Relaxed point defects in TlInTe2 (I4/mcm)

Each is one defect in a periodic cell, named by the atoms that it adds and removes. Nearby atoms may have rearranged, and its site needn't be the most stable one. Unless it was free, the lattice is the bulk crystal's, which may come from another functional.

In in place of one Te atom (In13Te23Tl12, charge +1), relaxed in r2SCAN+rVV10:
48
Lattice="-8.5246 -8.5246 0 -8.5246 8.5246 0 -4.2623 4.2623 -10.8304" pbc="T T T"
Te -15.479 2.748 -10.816
Te -6.796 2.68 -10.787
Te -10.287 5.045 -10.825
Te -11.169 10.048 -10.82
Tl -16.832 -0.072 -9.055
Tl -8.371 -0.049 -9.062
In -17.098 4.288 -9.062
Tl -12.745 -3.97 -9.017
In -12.665 8.484 -9.043
In -12.517 0.353 -8.941
In -8.399 4.034 -8.916
Tl -13.083 4.369 -8.738
Te -5.786 1.458 -7.306
Te -18.599 2.658 -7.327
Te -14.473 1.512 -7.163
Te -15.606 5.82 -7.212
Te -7.017 5.752 -7.183
Te -11.199 6.912 -7.219
Te -11.233 -1.469 -7.134
Te -10.03 2.602 -7.14
Tl -8.531 -0.002 -5.459
In -17.116 4.148 -5.466
Tl -4.317 4.087 -5.516
In -12.8 8.442 -5.453
In -12.903 -0.027 -5.402
Tl -12.904 4.15 -5.353
In -8.525 4.177 -5.358
Tl -8.63 8.528 -5.361
Te -10.222 -2.698 -3.884
Te -5.785 -1.663 -3.671
Te -14.38 -1.566 -3.568
Te -2.784 1.487 -3.598
Te -11.347 1.574 -3.611
Te -15.562 2.792 -3.556
Te -10.088 5.747 -3.617
Te -6.958 2.68 -3.523
Tl -8.773 0.161 -2.119
In -8.477 -3.854 -1.959
In -4.13 -0.254 -1.876
Tl -12.679 -4.198 -1.833
In -12.82 -0.022 -1.802
Tl -16.99 0.147 -1.781
Tl -12.639 4.219 -1.783
In -8.47 4.318 -1.79
In -7.231 -1.999 -0.067
Te -9.776 -5.477 -0.01
Te -14.328 1.599 -0.046
Te -9.998 2.689 -0.02

In in place of one Te atom (In13Te23Tl12, charge +3), relaxed in r2SCAN+rVV10:
48
Lattice="-8.5246 -8.5246 0 -8.5246 8.5246 0 -4.2623 4.2623 -10.8304" pbc="T T T"
Te -15.515 2.692 -10.8
Te -6.943 2.685 -10.819
In -12.568 1.825 -10.12
Tl -8.495 -0.015 -9.071
Tl -4.143 4.044 -9.054
In -8.493 4.286 -9.112
Tl -8.636 8.605 -9.055
In -17.029 4.336 -9.046
Tl -12.662 4.777 -8.973
In -12.788 8.581 -9.048
In -13.495 -1.01 -8.403
Te -14.151 1.533 -7.365
Te -5.822 1.601 -7.288
Te -10.024 2.768 -7.298
Te -15.431 5.873 -7.293
Te -11.113 -1.581 -7.156
Te -18.485 2.77 -7.213
Te -7.065 5.819 -7.219
Te -11.204 7.076 -7.21
Tl -12.626 -4.161 -5.454
In -4.297 0.091 -5.454
In -16.891 4.331 -5.47
Tl -16.947 0.118 -5.412
In -12.557 0.139 -5.403
Tl -8.383 0.1 -5.441
In -8.525 4.16 -5.365
Tl -12.645 4.389 -5.414
Te -10.007 -2.71 -3.661
Te -14.209 -1.462 -3.737
Te -5.741 -1.512 -3.655
Te -10.029 5.818 -3.667
Te -2.643 1.55 -3.613
Te -15.383 2.746 -3.629
Te -6.918 2.725 -3.566
Te -11.116 1.606 -3.527
In -9.075 -4.891 -2.246
Tl -8.474 0.073 -1.858
Tl -4.371 4.327 -1.885
In -12.735 0.012 -1.839
In -4.169 -0.044 -1.839
Tl -12.697 4.255 -1.815
In -8.512 4.282 -1.825
Tl -8.391 8.369 -1.845
Te -14.307 1.547 -0.072
Te -5.752 1.548 -0.113
Te -10.247 -5.979 -0.025
Te -10.049 2.743 -0.016
Te -6.953 5.812 -0.022

In in place of one Te atom (In13Te23Tl12, charge -1), loosely relaxed in r2SCAN+rVV10:
48
Lattice="-8.5246 -8.5246 0 -8.5246 8.5246 0 -4.2623 4.2623 -10.8304" pbc="T T T"
Te -15.532 2.72 -10.817
Te -6.9 2.765 -10.782
Te -11.254 10.065 -10.82
In -10.725 1.891 -10.736
In -12.552 0.101 -9.201
Tl -12.859 -4.073 -9.062
Tl -16.894 -0.086 -9.057
Tl -8.44 -0.076 -9.005
In -17.097 4.267 -9.036
In -8.501 4.318 -9.02
Tl -12.872 4.358 -8.961
In -12.755 8.51 -9.028
Te -14.374 1.507 -7.293
Te -5.85 1.496 -7.286
Te -10.08 2.706 -7.305
Te -11.263 -1.625 -7.153
Te -18.591 2.703 -7.241
Te -15.543 5.758 -7.197
Te -11.27 6.942 -7.21
Te -7.018 5.761 -7.12
Tl -12.722 -4.295 -5.493
In -12.838 -0.013 -5.493
In -8.556 -4.329 -5.357
Tl -8.693 -0.124 -5.418
In -4.342 -0.05 -5.436
Tl -16.979 0.136 -5.408
Tl -12.924 4.077 -5.402
In -8.574 4.147 -5.39
Te -10.176 -2.714 -3.737
Te -2.787 1.513 -3.654
Te -5.817 -1.588 -3.573
Te -14.365 -1.531 -3.648
Te -11.286 1.509 -3.628
Te -10.114 5.759 -3.638
Te -7.035 2.654 -3.529
Te -15.552 2.762 -3.5
Tl -17.126 0.138 -1.851
Tl -4.233 4.22 -1.854
Tl -8.54 -0.059 -1.849
In -12.825 -0.041 -1.831
In -4.226 -0.041 -1.802
Tl -12.651 4.277 -1.816
In -8.524 4.308 -1.804
In -8.462 -3.871 -1.636
Te -10.091 -5.812 -0.06
Te -5.819 1.512 -0.046
Te -14.338 1.557 -0.046
Te -10.058 2.705 -0.017

In in place of one Te atom (In13Te23Tl12, charge +2, atomic moments summing to 0.5 μB), loosely relaxed in r2SCAN+rVV10:
48
Lattice="-8.5246 -8.5246 0 -8.5246 8.5246 0 -4.2623 4.2623 -10.8304" pbc="T T T"
Te -15.563 2.663 -10.79
Te -6.952 2.684 -10.813
In -12.626 2.032 -10.599
Tl -8.401 -0.025 -9.021
Tl -4.249 4.164 -9.05
In -17.048 4.336 -9
In -8.479 4.265 -9.046
In -12.721 8.541 -9.049
Tl -8.52 8.46 -8.997
Tl -12.635 4.664 -8.932
In -12.928 -0.337 -8.795
Te -5.787 1.523 -7.285
Te -18.551 2.711 -7.264
Te -10.076 2.697 -7.315
Te -14.332 1.54 -7.164
Te -15.425 5.785 -7.224
Te -6.958 5.755 -7.204
Te -11.224 6.964 -7.214
Te -11.187 -1.613 -7.073
Tl -8.483 0.006 -5.481
In -16.99 4.215 -5.454
In -8.526 4.178 -5.453
Tl -16.978 0.003 -5.403
In -4.315 -0.018 -5.414
In -12.729 0.053 -5.368
Tl -12.711 4.21 -5.366
Tl -4.208 4.204 -5.447
Te -10.104 -2.687 -3.812
Te -2.697 1.481 -3.651
Te -10.034 5.782 -3.678
Te -5.815 -1.585 -3.6
Te -14.298 -1.515 -3.623
Te -11.173 1.568 -3.562
Te -15.483 2.731 -3.569
Te -6.975 2.7 -3.578
In -8.626 -4.22 -1.968
Tl -8.422 0.201 -1.95
Tl -4.3 4.244 -1.888
In -4.2 -0.078 -1.845
Tl -17.008 -0.008 -1.799
In -12.764 0.018 -1.83
Tl -12.691 4.258 -1.82
In -8.502 4.313 -1.822
Te -10.054 -5.799 -0.068
Te -5.733 1.516 -0.07
Te -14.299 1.556 -0.035
Te -10.009 2.714 -0.014
Te -6.923 5.797 -0.012
